Cu2ZrSe2Te (Imm2)

Cu2ZrSe2Te was built from Ag2SnS2Te (Imm2; itself a constructed crystal) by replacing Ag by Cu, then replacing S by Se, then replacing Sn by Zr.

How was it computed?
Structure relaxed by r2SCAN in our DFT code. Also run on that structure: the hybrid HSE06 (our DFT code). Relaxed separately: PBEsol (our DFT code).

Computing times, on virtual CPUs of a shared AMD EPYC server
Method | k-points | One run
r2SCAN (our DFT code) | 10×10×10 | 2.6 min on 2 CPUs
r2SCAN (VASP) | 10×10×10 | not given
PBEsol (our DFT code) | 10×10×10 | 3 min on 1 CPU
r2SCAN+rVV10 (our DFT code) | 10×10×10 | 2.4 min on 1 CPU
HSEsol (our DFT code) | 5×5×5 | 2.3 min on 2 CPUs
HSE06 (our DFT code) | 10×10×10 | 2.1 min on 16 CPUs
One run is the wall time to compute the 6-atom cell from scratch, at fixed geometry with those k-points, plus any analysis of its bands, orbitals and charges, which differs between methods.

A machine-learned potential finds that this structure, once disturbed, distorts and gains at least 90 meV per atom. Spin-orbit coupling is left out of the properties listed below, though the crystal holds Te.

Where are the atoms?
The crystal is orthorhombic (Imm2). Its primitive cell in JSON:
{"lattice_angstrom": [[-4.1363, 0.0, 0.0], [0.0, 0.0, -5.8918], [2.0682, -6.0994, -2.9459]], "species": ["Se", "Se", "Cu", "Cu", "Zr", "Te"], "fractional": [[0.1798, 0.1154, 0.3596], [0.8202, 0.4751, 0.6404], [0.3225, 0.6813, 0.645], [0.6775, 0.3263, 0.355], [0.0, 0.0812, 0.0], [0.5, 0.7594, 0.0]]}

Zr has 2 Se at 2.53 and 2 Te at 2.81 Å; Cu has 3 Se at 2.41 to 2.44 and 1 Te at 2.64 Å.

What does the calculation predict?
Method | Band gap (eV) | Formation energy (eV/atom) | Volume per atom (Å³)
r2SCAN | 0.57 | −0.604 | 24.77
HSE06 | 1.13 | n/a | n/a
PBEsol | 0.05 | −0.439 | 23.52

In r2SCAN the gap is nearly direct; the valence edge is mainly Se p and Cu d; the conduction edge is mainly Zr d.

What is known of its stability?
At 0 K, the machine-learned potential PET-MAD-S 1.6 finds it unstable against strain.